Relaxed surfaces of TeO2 (P212121)

Miller indices refer to the conventional cell with roughly a = 5.0 Å, b = 8.7 Å, c = 4.4 Å. A slab's termination, or an adsorbate's site, needn't be the most stable one. Unless it was free, the lattice is the bulk crystal's, which may come from another functional.

A (110) slab (24 O and 12 Te atoms), relaxed in r2SCAN:
36
Lattice="4.4329 0 0 0 10.0504 0 0 0 25.5283" pbc="T T F"
Te 2.855 4.195 7.343
O 2.928 6.038 7.282
O 3.61 1.474 7.435
O 1.037 4.046 7.935
Te 1.658 7.87 7.944
O 3.417 8.592 8.041
O 1.195 9.72 8.587
Te 3.837 0.414 8.872
O 3.268 3.997 9.225
O 1.458 7.107 9.634
O 0.831 1.963 9.897
Te 0.603 3.776 10.01
Te 2.703 6.802 11.393
O 3.684 3.623 11.64
O 2.965 8.629 11.594
O 0.959 6.589 12.131
Te 1.681 0.207 12.226
O 3.417 0.947 12.462
O 1.201 2.043 13.066
Te 3.898 2.783 13.302
O 3.175 6.451 13.397
O 0.748 4.412 13.935
O 1.468 9.417 13.888
Te 0.486 6.238 14.136
Te 2.819 9.265 15.519
O 3.048 1.028 15.632
O 3.674 5.933 15.894
O 1.051 9.044 16.303
Te 1.621 2.577 16.656
O 3.411 3.321 16.942
O 1.2 4.449 17.488
Te 3.874 5.17 17.584
O 3.254 8.995 17.593
O 1.394 1.516 18.093
O 0.711 7.003 18.246
Te 0.638 8.846 18.185

A (100) slab (24 O and 12 Te atoms), relaxed in r2SCAN:
36
Lattice="4.4329 0 0 0 8.7852 0 0 0 28.5915" pbc="T T F"
Te 2.872 0.759 7.301
O 1.057 0.328 7.626
O 2.988 2.392 8.138
O 0.852 6.22 8.351
O 3.285 8.357 8.741
Te 0.632 7.695 9.334
Te 1.704 3.59 9.569
O 3.463 4.062 10.142
O 1.467 2.058 10.61
O 3.683 6.837 10.709
O 1.243 4.789 11.172
Te 3.922 5.296 11.734
Te 2.728 0.978 11.985
O 0.992 0.4 12.526
O 2.967 2.475 13.061
O 0.764 6.407 13.093
O 3.21 8.484 13.575
Te 0.52 7.945 14.114
Te 1.697 3.553 14.478
O 3.44 4.092 15.016
O 1.453 2.014 15.499
O 3.683 6.868 15.531
O 1.224 4.793 16.066
Te 3.921 5.37 16.607
Te 2.727 0.903 16.858
O 0.973 0.397 17.42
O 2.967 2.444 17.883
O 0.749 6.45 17.982
O 3.187 8.454 18.45
Te 0.512 7.983 19.022
Te 1.584 3.302 19.258
O 3.364 3.965 19.85
O 1.365 1.828 20.24
O 3.662 6.785 20.454
O 1.16 4.721 20.966
Te 3.778 5.152 21.291

A (210) slab (40 O and 20 Te atoms), relaxed in r2SCAN with the first 24 atoms held:
60
Lattice="4.4329 0 0 0 18.236 0 0 0 26.8926" pbc="T T F"
Te 1.691 6.02 11.139
O 3.215 2.091 11.345
O 3.674 9.508 11.293
O 0.759 18.197 11.412
O 3.434 6.696 11.513
Te 2.742 12.641 11.833
Te 0.525 1.704 12.014
O 1.218 7.649 12.334
O 2.975 14.384 12.435
O 0.998 12.254 12.502
O 1.458 4.837 12.554
Te 3.908 8.325 12.708
Te 1.691 15.792 13.491
O 3.674 1.043 13.644
O 3.215 11.862 13.697
O 0.759 9.732 13.764
O 3.434 16.468 13.865
Te 2.742 4.176 14.185
Te 0.525 11.476 14.365
O 1.218 17.42 14.686
O 2.975 5.92 14.787
O 0.998 3.79 14.854
O 1.458 14.608 14.906
Te 3.908 18.096 15.059
Te 2.856 11.253 7.306
O 1.038 10.907 7.734
O 2.946 13.041 7.697
Te 1.562 14.593 8.777
O 3.272 10.482 9.008
O 3.303 15.336 8.973
O 3.485 0.073 9.064
O 0.833 8.296 9.168
Te 2.807 2.702 9.546
Te 0.627 9.976 9.727
O 1.074 16.238 9.805
O 2.929 4.493 9.973
O 0.98 2.463 10.093
O 1.457 13.438 10.234
Te 3.727 16.944 10.228
Te 1.57 7.211 15.935
O 3.202 3.351 16.043
O 3.672 10.818 16.012
O 0.739 1.294 16.116
O 3.357 7.988 16.283
Te 2.769 13.969 16.456
Te 0.54 3.069 16.682
O 2.982 15.725 17.009
O 1.155 8.953 17.106
O 1 13.607 17.149
O 1.366 5.991 17.23
Te 3.814 9.553 17.385
Te 1.571 16.919 18.173
O 3.203 13.264 18.388
O 3.669 2.257 18.475
O 0.691 11.19 18.641
O 3.366 17.614 18.636
Te 0.595 12.979 18.96
O 1.32 15.65 19.415
O 1.165 0.37 19.498
Te 3.777 0.921 19.706

A (310) slab (56 O and 28 Te atoms), relaxed in r2SCAN with the first 36 atoms held:
84
Lattice="4.4329 0 0 0 26.804 0 0 0 27.5518" pbc="T T F"
Te 2.742 20.413 11.93
O 1.458 12.576 11.963
O 1.218 15.396 11.991
O 0.759 25.984 11.998
O 3.215 1.308 12.118
Te 1.691 5.241 12.258
Te 3.908 16.037 12.422
O 0.998 19.969 12.562
Te 0.525 0.864 12.75
O 3.434 5.881 12.689
O 3.674 8.701 12.716
O 2.975 22.097 12.682
Te 2.742 11.775 13.53
O 1.458 3.938 13.563
O 1.218 6.758 13.591
O 0.759 17.346 13.598
O 3.215 19.474 13.718
Te 1.691 23.406 13.858
Te 3.908 7.398 14.022
O 0.998 11.331 14.162
O 3.674 0.063 14.316
O 2.975 13.459 14.282
Te 0.525 19.03 14.35
O 3.434 24.047 14.289
Te 2.742 3.136 15.13
O 0.759 8.708 15.197
O 1.458 22.103 15.163
O 1.218 24.924 15.191
O 3.215 10.835 15.318
Te 1.691 14.768 15.458
Te 3.908 25.564 15.622
O 0.998 2.693 15.762
O 2.975 4.82 15.882
Te 0.525 10.392 15.95
O 3.434 15.408 15.889
O 3.674 18.229 15.916
Te 2.852 19.445 7.304
O 1.033 19.069 7.695
O 2.942 21.195 7.847
Te 2.883 10.74 8.883
O 0.821 16.342 8.901
O 3.267 18.535 8.936
Te 1.553 22.633 9.047
O 1.067 10.354 9.273
O 3.289 23.373 9.301
O 2.996 12.478 9.467
Te 0.621 17.965 9.61
O 3.474 26.324 9.674
O 1.061 24.189 10.212
Te 2.807 2.072 10.379
O 1.454 21.365 10.405
O 0.876 7.636 10.539
O 3.297 9.784 10.484
Te 1.681 13.899 10.668
Te 3.714 24.848 10.698
O 0.981 1.788 10.907
O 2.929 3.818 10.97
O 3.437 14.513 11.107
O 3.689 17.375 11.138
Te 0.65 9.279 11.2
O 1.411 13.511 16.701
Te 2.755 21.323 16.659
O 0.737 0.098 16.801
O 1.247 16.421 16.773
O 3.207 2.174 16.91
Te 1.552 5.894 17.107
Te 3.888 16.847 17.158
O 0.983 20.931 17.325
O 2.978 23.033 17.353
Te 0.539 1.806 17.534
O 3.34 6.573 17.634
O 3.63 9.445 17.572
O 1.305 4.559 18.269
O 1.136 7.543 18.538
O 3.186 20.481 18.527
O 0.679 18.4 18.628
Te 1.582 24.124 18.598
Te 3.751 8.062 18.764
Te 0.578 20.153 19.083
O 3.373 24.799 19.112
O 3.664 0.875 19.22
O 1.333 22.781 19.758
O 1.17 25.723 20.061
Te 3.783 26.229 20.323
